Relaxed structures from a DFT study of interstitial F at the 1/2⟨110⟩ edge dislocation in Al (Fm-3m)

They can include metastable forms and reference structures, such as a clean host or a free molecule. Learned potentials proposed many of the starting structures, and made any amorphous part.

The defect in the dipole's cell (Al744F), relaxed in PBEsol with the first 500 atoms held:
745
Lattice="44.2214 0 0 0.0733 27.8419 2.4589 0 0 9.8355" pbc="T T T"
Al 5.705 1.381 0.748
Al 17.616 1.38 0.744
Al 8.663 1.494 0.717
Al 11.652 1.538 0.703
Al 14.649 1.497 0.713
Al 23.516 1.069 0.798
Al 2.763 1.239 0.775
Al 20.571 1.227 0.774
Al 29.549 7.71 0.784
Al 32.38 7.662 0.786
Al 35.214 7.672 0.785
Al 38.047 7.735 0.78
Al 26.724 7.805 0.781
Al 40.875 7.838 0.775
Al 23.913 7.932 0.781
Al 43.688 7.966 0.775
Al 2.254 8.104 0.787
Al 21.132 8.079 0.795
Al 18.395 8.247 0.841
Al 4.997 8.258 0.827
Al 7.69 8.405 0.917
Al 15.707 8.394 0.939
Al 10.361 8.413 1.019
Al 13.035 8.398 1.031
Al 7.086 3.719 1.524
Al 16.238 3.718 1.517
Al 10.112 3.793 1.476
Al 13.195 3.79 1.47
Al 27.994 3.139 1.628
Al 25.085 3.265 1.61
Al 1.188 3.435 1.587
Al 22.164 3.411 1.589
Al 4.118 3.578 1.564
Al 19.221 3.568 1.561
Al 30.992 10.008 1.591
Al 33.796 9.988 1.591
Al 36.602 10.023 1.591
Al 28.193 10.083 1.593
Al 39.405 10.11 1.591
Al 25.406 10.202 1.598
Al 42.198 10.234 1.595
Al 0.751 10.38 1.605
Al 22.637 10.352 1.61
Al 3.505 10.539 1.625
Al 19.889 10.521 1.634
Al 22.864 17.443 1.628
Al 3.306 17.599 1.646
Al 20.097 17.596 1.641
Al 6.101 17.719 1.649
Al 17.312 17.719 1.646
Al 8.904 17.8 1.65
Al 11.71 17.828 1.65
Al 14.514 17.8 1.649
Al 6.241 10.697 1.658
Al 17.155 10.689 1.668
Al 8.977 10.79 1.696
Al 11.7 10.8 1.716
Al 14.421 10.78 1.704
Al 11.655 6.036 2.095
Al 8.524 6.027 2.199
Al 14.783 6.018 2.173
Al 5.454 5.922 2.335
Al 17.883 5.912 2.322
Al 32.364 5.342 2.441
Al 29.497 5.393 2.436
Al 26.625 5.492 2.425
Al 40.967 5.527 2.42
Al 23.745 5.62 2.411
Al 43.842 5.652 2.407
Al 2.512 5.784 2.388
Al 20.845 5.761 2.386
Al 29.626 12.377 2.4
Al 26.855 12.482 2.41
Al 24.095 12.63 2.425
Al 43.51 12.657 2.426
Al 2.047 12.819 2.445
Al 21.346 12.799 2.448
Al 24.37 19.717 2.442
Al 22.008 26.727 2.445
Al 4.394 26.88 2.424
Al 19.069 26.879 2.423
Al 7.321 27.003 2.404
Al 16.133 27.007 2.401
Al 4.802 12.976 2.467
Al 18.598 12.964 2.473
Al 7.563 13.094 2.491
Al 10.326 13.146 2.512
Al 13.083 13.143 2.515
Al 15.841 13.085 2.497
Al 21.592 19.866 2.459
Al 4.633 19.992 2.464
Al 18.784 19.995 2.46
Al 7.463 20.091 2.46
Al 10.297 20.148 2.455
Al 13.13 20.15 2.454
Al 15.961 20.096 2.456
Al 24.955 26.569 2.469
Al 22.045 1.147 3.245
Al 1.297 1.166 3.244
Al 4.233 1.311 3.221
Al 19.095 1.305 3.219
Al 7.181 1.444 3.191
Al 16.135 1.446 3.186
Al 10.153 1.526 3.166
Al 13.155 1.528 3.164
Al 30.964 7.679 3.245
Al 33.797 7.66 3.245
Al 36.631 7.697 3.241
Al 28.135 7.753 3.241
Al 39.463 7.782 3.236
Al 25.316 7.866 3.239
Al 42.284 7.9 3.233
Al 0.865 8.034 3.237
Al 22.517 8.003 3.244
Al 25.527 14.91 3.235
Al 24.986 0.992 3.268
Al 3.632 8.179 3.261
Al 19.757 8.16 3.271
Al 6.349 8.34 3.325
Al 17.047 8.333 3.343
Al 0.611 15.098 3.266
Al 22.78 15.08 3.26
Al 20.027 15.244 3.281
Al 3.373 15.255 3.282
Al 6.145 15.385 3.292
Al 17.263 15.379 3.293
Al 8.927 15.467 3.3
Al 11.709 15.494 3.305
Al 14.488 15.464 3.302
Al 23.22 22.108 3.301
Al 3.112 22.243 3.283
Al 20.329 22.245 3.282
Al 5.983 22.359 3.272
Al 8.851 22.444 3.263
Al 14.583 22.448 3.261
Al 17.453 22.364 3.269
Al 11.717 22.477 3.258
Al 9.027 8.428 3.433
Al 11.697 8.394 3.499
Al 14.37 8.41 3.452
Al 11.652 3.796 3.923
Al 2.65 3.506 4.036
Al 20.697 3.488 4.035
Al 17.735 3.647 4
Al 5.596 3.651 4.005
Al 8.59 3.769 3.958
Al 14.726 3.768 3.95
Al 32.394 9.991 4.05
Al 35.199 9.999 4.049
Al 38.005 10.061 4.05
Al 26.541 3.199 4.078
Al 23.627 3.337 4.059
Al 43.952 3.366 4.055
Al 29.592 10.04 4.051
Al 26.798 10.138 4.054
Al 40.803 10.168 4.051
Al 24.019 10.274 4.062
Al 43.587 10.305 4.057
Al 21.261 10.434 4.079
Al 2.13 10.458 4.072
Al 4.874 10.62 4.099
Al 18.521 10.609 4.109
Al 15.787 10.747 4.146
Al 7.609 10.757 4.136
Al 24.239 17.359 4.075
Al 1.915 17.529 4.102
Al 21.483 17.522 4.095
Al 4.702 17.663 4.107
Al 18.706 17.662 4.103
Al 7.502 17.765 4.108
Al 10.307 17.821 4.109
Al 13.113 17.821 4.108
Al 15.914 17.766 4.107
Al 21.895 24.46 4.102
Al 4.472 24.598 4.084
Al 18.979 24.6 4.082
Al 7.372 24.71 4.068
Al 16.072 24.715 4.065
Al 10.271 24.779 4.057
Al 13.17 24.782 4.056
Al 10.341 10.801 4.169
Al 13.059 10.794 4.173
Al 10.096 6.039 4.586
Al 13.213 6.032 4.57
Al 6.968 5.985 4.738
Al 16.353 5.978 4.715
Al 19.376 5.836 4.822
Al 3.973 5.853 4.828
Al 11.724 27.094 4.846
Al 28.062 5.438 4.89
Al 30.931 5.361 4.898
Al 39.532 5.47 4.885
Al 25.187 5.554 4.878
Al 42.403 5.588 4.873
Al 1.063 5.718 4.858
Al 22.299 5.689 4.859
Al 28.239 12.423 4.863
Al 25.473 12.552 4.875
Al 42.129 12.58 4.878
Al 0.669 12.738 4.894
Al 22.72 12.714 4.894
Al 3.424 12.899 4.914
Al 19.973 12.884 4.919
Al 6.181 13.042 4.938
Al 17.221 13.032 4.944
Al 22.986 19.793 4.912
Al 3.223 19.931 4.925
Al 20.191 19.933 4.919
Al 6.047 20.046 4.921
Al 17.374 20.05 4.917
Al 8.88 20.126 4.916
Al 14.546 20.129 4.914
Al 11.713 20.156 4.913
Al 23.481 26.648 4.915
Al 2.931 26.811 4.892
Al 20.538 26.804 4.893
Al 5.857 26.946 4.872
Al 17.601 26.947 4.871
Al 8.787 27.05 4.854
Al 14.664 27.054 4.852
Al 8.945 13.128 4.961
Al 14.462 13.121 4.967
Al 11.705 13.151 4.976
Al 8.663 1.494 5.635
Al 11.652 1.538 5.621
Al 14.649 1.497 5.631
Al 23.516 1.069 5.716
Al 2.763 1.239 5.692
Al 20.571 1.227 5.692
Al 5.705 1.381 5.666
Al 17.616 1.38 5.662
Al 29.549 7.71 5.702
Al 32.38 7.662 5.704
Al 35.214 7.672 5.702
Al 38.047 7.735 5.698
Al 26.724 7.805 5.698
Al 40.875 7.838 5.693
Al 23.913 7.932 5.698
Al 43.688 7.966 5.693
Al 2.254 8.104 5.704
Al 21.132 8.079 5.712
Al 4.997 8.258 5.745
Al 26.903 14.833 5.681
Al 24.154 14.994 5.707
Al 1.99 15.178 5.734
Al 21.405 15.164 5.73
Al 4.758 15.325 5.746
Al 18.647 15.317 5.747
Al 21.772 22.178 5.749
Al 4.548 22.304 5.736
Al 18.89 22.308 5.734
Al 7.418 22.407 5.726
Al 16.018 22.412 5.723
Al 10.284 22.468 5.719
Al 13.15 22.47 5.718
Al 18.395 8.247 5.759
Al 7.69 8.405 5.835
Al 7.536 15.433 5.756
Al 15.876 15.428 5.757
Al 10.318 15.488 5.762
Al 13.099 15.486 5.763
Al 10.361 8.413 5.937
Al 13.035 8.397 5.948
Al 15.707 8.394 5.856
Al 7.086 3.719 6.442
Al 16.238 3.718 6.435
Al 10.112 3.792 6.393
Al 13.195 3.789 6.388
Al 27.994 3.139 6.546
Al 25.085 3.265 6.528
Al 1.188 3.435 6.505
Al 22.164 3.411 6.507
Al 4.118 3.578 6.481
Al 19.221 3.568 6.479
Al 30.992 10.008 6.509
Al 33.796 9.988 6.508
Al 36.602 10.023 6.508
Al 28.193 10.083 6.511
Al 39.405 10.11 6.509
Al 25.406 10.202 6.516
Al 42.198 10.234 6.512
Al 0.751 10.38 6.522
Al 22.637 10.352 6.528
Al 3.505 10.539 6.543
Al 22.864 17.443 6.545
Al 20.435 24.532 6.55
Al 5.922 24.658 6.534
Al 17.525 24.662 6.532
Al 8.822 24.752 6.52
Al 11.72 24.79 6.514
Al 14.621 24.756 6.518
Al 19.889 10.521 6.552
Al 6.241 10.697 6.576
Al 17.155 10.689 6.586
Al 8.977 10.79 6.614
Al 11.7 10.8 6.634
Al 14.421 10.78 6.622
Al 3.306 17.599 6.564
Al 20.097 17.596 6.559
Al 6.101 17.719 6.567
Al 17.312 17.719 6.564
Al 8.904 17.8 6.567
Al 11.71 17.828 6.567
Al 14.514 17.8 6.566
Al 23.359 24.385 6.572
Al 3.02 24.534 6.551
Al 11.655 6.036 7.013
Al 8.525 6.027 7.116
Al 14.782 6.018 7.09
Al 17.883 5.912 7.24
Al 26.625 5.492 7.343
Al 40.967 5.527 7.338
Al 23.745 5.62 7.328
Al 43.842 5.652 7.325
Al 2.512 5.784 7.306
Al 20.845 5.761 7.304
Al 5.454 5.922 7.253
Al 29.626 12.377 7.318
Al 26.855 12.481 7.327
Al 24.095 12.63 7.343
Al 43.51 12.657 7.344
Al 4.394 26.88 7.342
Al 19.069 26.879 7.341
Al 7.321 27.003 7.321
Al 16.133 27.007 7.319
Al 10.255 27.081 7.307
Al 13.195 27.084 7.307
Al 32.364 5.342 7.358
Al 29.497 5.393 7.354
Al 2.047 12.819 7.362
Al 21.346 12.799 7.365
Al 4.802 12.976 7.385
Al 18.598 12.964 7.391
Al 7.563 13.094 7.408
Al 10.326 13.146 7.43
Al 13.083 13.143 7.433
Al 15.841 13.085 7.415
Al 24.37 19.717 7.36
Al 21.592 19.866 7.376
Al 4.633 19.992 7.382
Al 18.784 19.995 7.377
Al 7.463 20.091 7.377
Al 10.297 20.148 7.373
Al 13.13 20.15 7.372
Al 15.961 20.096 7.374
Al 24.955 26.569 7.387
Al 22.008 26.727 7.363
Al 4.233 1.311 8.139
Al 19.095 1.305 8.136
Al 7.181 1.444 8.108
Al 16.135 1.446 8.104
Al 10.153 1.526 8.083
Al 13.154 1.528 8.081
Al 24.986 0.992 8.185
Al 22.045 1.147 8.163
Al 1.297 1.166 8.161
Al 30.964 7.68 8.162
Al 33.797 7.66 8.162
Al 36.631 7.697 8.159
Al 28.135 7.753 8.158
Al 39.463 7.782 8.153
Al 25.316 7.866 8.156
Al 42.284 7.9 8.15
Al 0.865 8.034 8.155
Al 22.518 8.003 8.161
Al 3.632 8.179 8.178
Al 19.757 8.159 8.188
Al 6.349 8.34 8.242
Al 25.527 14.91 8.153
Al 0.611 15.098 8.184
Al 22.78 15.08 8.178
Al 20.027 15.244 8.198
Al 3.373 15.255 8.199
Al 6.145 15.385 8.21
Al 17.263 15.379 8.211
Al 8.927 15.467 8.218
Al 11.709 15.494 8.223
Al 14.488 15.464 8.22
Al 23.22 22.108 8.219
Al 3.112 22.243 8.201
Al 20.329 22.245 8.2
Al 5.983 22.359 8.19
Al 8.851 22.444 8.18
Al 14.583 22.448 8.178
Al 17.453 22.364 8.187
Al 11.717 22.477 8.176
Al 17.047 8.334 8.26
Al 9.026 8.428 8.35
Al 11.697 8.394 8.416
Al 14.37 8.41 8.369
Al 11.652 3.796 8.841
Al 17.735 3.647 8.917
Al 5.597 3.651 8.922
Al 8.59 3.769 8.875
Al 14.726 3.768 8.867
Al 26.541 3.199 8.996
Al 23.627 3.337 8.976
Al 43.952 3.366 8.972
Al 2.649 3.506 8.953
Al 20.697 3.488 8.953
Al 29.592 10.04 8.968
Al 32.394 9.991 8.967
Al 35.199 9.999 8.967
Al 26.798 10.138 8.971
Al 38.005 10.061 8.967
Al 40.803 10.168 8.969
Al 24.019 10.274 8.979
Al 43.587 10.305 8.975
Al 21.261 10.434 8.996
Al 2.13 10.458 8.99
Al 4.874 10.62 9.017
Al 18.522 10.609 9.026
Al 24.239 17.359 8.993
Al 1.915 17.529 9.019
Al 21.483 17.522 9.012
Al 4.702 17.663 9.024
Al 18.706 17.662 9.021
Al 7.502 17.765 9.025
Al 10.307 17.821 9.026
Al 13.113 17.821 9.025
Al 15.914 17.766 9.024
Al 21.895 24.46 9.019
Al 4.472 24.598 9.001
Al 18.979 24.6 8.999
Al 7.372 24.71 8.985
Al 16.072 24.715 8.983
Al 10.271 24.779 8.975
Al 13.17 24.782 8.974
Al 15.787 10.747 9.063
Al 7.609 10.757 9.053
Al 10.341 10.801 9.086
Al 13.059 10.794 9.09
Al 10.095 6.039 9.503
Al 13.213 6.032 9.488
Al 16.352 5.978 9.631
Al 19.376 5.836 9.739
Al 3.973 5.853 9.745
Al 6.968 5.985 9.654
Al 28.062 5.438 9.807
Al 30.931 5.361 9.815
Al 39.532 5.47 9.802
Al 25.187 5.554 9.795
Al 42.403 5.588 9.79
Al 1.063 5.718 9.775
Al 22.299 5.689 9.777
Al 28.239 12.423 9.78
Al 25.473 12.552 9.792
Al 42.129 12.58 9.795
Al 0.669 12.738 9.811
Al 22.72 12.714 9.812
Al 3.424 12.899 9.832
Al 19.973 12.884 9.837
Al 22.986 19.793 9.829
Al 3.223 19.932 9.842
Al 20.191 19.933 9.836
Al 6.047 20.046 9.838
Al 17.374 20.05 9.834
Al 8.88 20.126 9.833
Al 14.546 20.129 9.831
Al 11.713 20.156 9.83
Al 23.481 26.648 9.833
Al 2.931 26.811 9.81
Al 20.538 26.804 9.81
Al 5.857 26.946 9.79
Al 17.601 26.948 9.788
Al 8.787 27.05 9.771
Al 11.724 27.094 9.764
Al 14.664 27.054 9.77
Al 6.181 13.042 9.855
Al 17.221 13.032 9.861
Al 8.945 13.128 9.878
Al 14.462 13.122 9.884
Al 11.705 13.151 9.893
Al 26.903 14.833 10.599
Al 24.154 14.994 10.624
Al 21.405 15.164 10.648
Al 7.418 22.407 10.643
Al 16.018 22.412 10.64
Al 10.284 22.468 10.636
Al 13.15 22.47 10.635
Al 1.99 15.178 10.651
Al 4.758 15.325 10.664
Al 18.647 15.317 10.664
Al 7.536 15.433 10.673
Al 15.876 15.428 10.674
Al 10.318 15.488 10.68
Al 13.099 15.486 10.681
Al 21.772 22.178 10.667
Al 4.548 22.304 10.654
Al 18.89 22.308 10.651
Al 17.525 24.662 11.449
Al 8.822 24.751 11.437
Al 11.72 24.79 11.431
Al 14.621 24.756 11.435
Al 23.359 24.385 11.489
Al 3.02 24.534 11.468
Al 20.435 24.532 11.468
Al 5.922 24.658 11.452
Al 10.255 27.081 12.225
Al 13.195 27.084 12.224
Al 32.325 0.71 0.836
Al 35.249 0.715 0.83
Al 29.383 0.808 0.829
Al 38.182 0.811 0.821
Al 26.446 0.931 0.815
Al 41.12 0.953 0.805
Al 44.052 1.098 0.792
Al 33.815 16.964 1.549
Al 33.795 3.018 1.632
Al 30.9 3.051 1.633
Al 36.686 3.058 1.625
Al 39.589 3.167 1.614
Al 42.495 3.299 1.602
Al 31.081 17.007 1.561
Al 36.545 16.999 1.571
Al 28.352 17.126 1.585
Al 39.275 17.132 1.597
Al 25.616 17.279 1.609
Al 42.007 17.299 1.62
Al 0.535 17.455 1.636
Al 32.502 19.321 2.295
Al 35.156 19.35 2.277
Al 35.229 5.346 2.437
Al 38.094 5.414 2.429
Al 32.403 12.314 2.4
Al 35.191 12.317 2.401
Al 37.975 12.383 2.406
Al 40.75 12.504 2.413
Al 29.838 19.425 2.364
Al 37.815 19.406 2.379
Al 27.129 19.563 2.418
Al 40.516 19.581 2.427
Al 1.47 26.744 2.441
Al 43.258 19.733 2.456
Al 1.823 19.866 2.464
Al 33.839 26.211 2.51
Al 30.842 26.318 2.505
Al 36.837 26.296 2.508
Al 27.881 26.446 2.482
Al 39.813 26.452 2.469
Al 42.762 26.604 2.455
Al 33.801 14.631 3.201
Al 31.035 14.673 3.205
Al 36.571 14.665 3.212
Al 28.278 14.773 3.218
Al 39.333 14.78 3.228
Al 42.083 14.934 3.248
Al 33.784 0.713 3.293
Al 30.857 0.752 3.289
Al 36.713 0.756 3.285
Al 27.914 0.87 3.283
Al 39.652 0.88 3.273
Al 42.586 1.027 3.258
Al 38.737 21.834 3.307
Al 26.077 21.964 3.309
Al 41.611 21.988 3.297
Al 0.256 22.119 3.29
Al 31.853 21.739 3.368
Al 28.983 21.851 3.351
Al 35.493 21.717 3.569
Al 32.448 16.969 4.012
Al 35.184 16.958 4.009
Al 29.719 17.065 4.032
Al 37.915 17.051 4.044
Al 32.347 3.029 4.096
Al 35.241 3.032 4.094
Al 29.448 3.093 4.089
Al 38.137 3.108 4.082
Al 41.042 3.233 4.067
Al 26.985 17.201 4.056
Al 40.641 17.213 4.069
Al 43.38 17.376 4.089
Al 27.726 24.186 4.136
Al 39.954 24.196 4.135
Al 24.809 24.315 4.123
Al 42.888 24.339 4.111
Al 1.573 24.473 4.098
Al 33.767 23.882 4.166
Al 36.953 24.019 4.192
Al 30.696 24.074 4.192
Al 33.862 19.3 4.736
Al 36.487 19.337 4.8
Al 31.19 19.365 4.795
Al 28.495 19.493 4.849
Al 33.798 5.336 4.899
Al 36.661 5.375 4.893
Al 31.012 12.337 4.859
Al 33.796 12.307 4.859
Al 36.584 12.342 4.862
Al 39.364 12.438 4.868
Al 39.172 19.49 4.861
Al 25.759 19.635 4.89
Al 41.889 19.655 4.904
Al 0.429 19.8 4.921
Al 35.328 26.264 4.94
Al 38.33 26.375 4.948
Al 26.414 26.512 4.935
Al 41.291 26.531 4.923
Al 44.227 26.675 4.907
Al 32.355 26.251 4.965
Al 29.353 26.387 4.954
Al 29.384 0.808 5.745
Al 38.183 0.81 5.737
Al 26.446 0.932 5.734
Al 41.12 0.955 5.723
Al 44.052 1.099 5.71
Al 32.417 14.64 5.66
Al 35.186 14.637 5.663
Al 29.656 14.716 5.67
Al 37.955 14.713 5.679
Al 40.709 14.857 5.699
Al 43.459 15.016 5.718
Al 1.689 22.183 5.746
Al 32.313 0.728 5.758
Al 35.254 0.724 5.759
Al 33.18 21.641 5.774
Al 37.38 21.714 5.756
Al 27.508 21.898 5.785
Al 40.206 21.912 5.767
Al 24.639 22.032 5.765
Al 43.052 22.056 5.756
Al 30.4 21.783 5.864
Al 36.69 3.062 6.547
Al 39.588 3.167 6.532
Al 42.496 3.299 6.52
Al 33.807 16.945 6.465
Al 31.083 17.001 6.48
Al 36.552 16.979 6.487
Al 28.351 17.123 6.501
Al 39.274 17.135 6.515
Al 25.616 17.278 6.525
Al 42.007 17.297 6.538
Al 33.794 3.017 6.554
Al 30.897 3.056 6.553
Al 0.536 17.454 6.555
Al 29.2 24.125 6.617
Al 35.291 24.067 6.613
Al 38.453 24.11 6.619
Al 26.269 24.246 6.588
Al 41.422 24.271 6.581
Al 0.12 24.408 6.564
Al 32.257 24.01 6.676
F 35.652 22.155 6.784
Al 32.499 19.322 7.221
Al 35.148 19.251 7.244
Al 38.095 5.417 7.348
Al 32.404 12.315 7.316
Al 35.19 12.318 7.319
Al 37.975 12.384 7.323
Al 40.75 12.505 7.331
Al 29.825 19.401 7.277
Al 37.814 19.416 7.295
Al 27.122 19.558 7.334
Al 35.229 5.349 7.353
Al 40.516 19.579 7.35
Al 43.261 19.732 7.374
Al 1.824 19.867 7.383
Al 30.845 26.321 7.417
Al 33.827 26.28 7.441
Al 36.824 26.297 7.408
Al 27.879 26.448 7.406
Al 39.81 26.452 7.394
Al 42.763 26.606 7.374
Al 1.47 26.744 7.359
Al 33.804 14.637 8.123
Al 31.037 14.672 8.125
Al 36.567 14.675 8.135
Al 28.278 14.772 8.135
Al 39.332 14.78 8.147
Al 33.784 0.696 8.217
Al 30.851 0.754 8.211
Al 36.72 0.753 8.21
Al 27.918 0.864 8.198
Al 39.651 0.879 8.188
Al 42.587 1.027 8.176
Al 42.083 14.936 8.167
Al 26.093 21.964 8.235
Al 41.59 21.988 8.221
Al 0.252 22.12 8.21
Al 29.015 21.83 8.279
Al 38.664 21.838 8.291
Al 32.242 21.749 8.475
Al 35.269 21.672 8.761
Al 32.451 16.976 8.934
Al 35.174 16.975 8.944
Al 32.348 3.024 9.012
Al 35.24 3.028 9.008
Al 29.447 3.094 9.008
Al 38.139 3.108 8.998
Al 41.041 3.231 8.984
Al 29.718 17.055 8.95
Al 37.91 17.051 8.961
Al 26.984 17.196 8.974
Al 40.637 17.218 8.987
Al 43.378 17.379 9.006
Al 24.811 24.314 9.038
Al 42.881 24.337 9.028
Al 1.572 24.472 9.016
Al 30.727 24.031 9.063
Al 36.909 24.014 9.106
Al 27.74 24.178 9.059
Al 39.947 24.194 9.052
Al 33.839 23.986 9.152
Al 36.489 19.346 9.704
Al 31.166 19.365 9.689
Al 33.818 19.378 9.667
Al 33.798 5.336 9.813
Al 36.661 5.374 9.808
Al 31.013 12.339 9.776
Al 33.795 12.309 9.778
Al 36.584 12.344 9.781
Al 39.364 12.441 9.785
Al 28.483 19.481 9.771
Al 39.159 19.497 9.787
Al 25.756 19.634 9.81
Al 41.881 19.66 9.822
Al 0.425 19.801 9.839
Al 41.289 26.53 9.841
Al 44.228 26.675 9.825
Al 32.337 26.265 9.879
Al 35.348 26.257 9.903
Al 29.367 26.373 9.865
Al 38.319 26.366 9.851
Al 26.413 26.51 9.852
Al 32.418 14.645 10.58
Al 35.186 14.638 10.586
Al 29.655 14.716 10.588
Al 37.952 14.718 10.599
Al 40.708 14.857 10.614
Al 43.458 15.017 10.634
Al 30.484 21.787 10.733
Al 27.54 21.898 10.707
Al 40.14 21.918 10.688
Al 24.64 22.033 10.677
Al 43.035 22.055 10.669
Al 1.685 22.182 10.662
Al 37.113 21.77 10.85
Al 33.727 21.73 11.128
Al 32.197 23.995 11.54
Al 29.21 24.121 11.526
Al 38.451 24.111 11.524
Al 26.269 24.244 11.502
Al 41.42 24.268 11.497
Al 0.12 24.406 11.479
Al 35.409 23.946 11.598
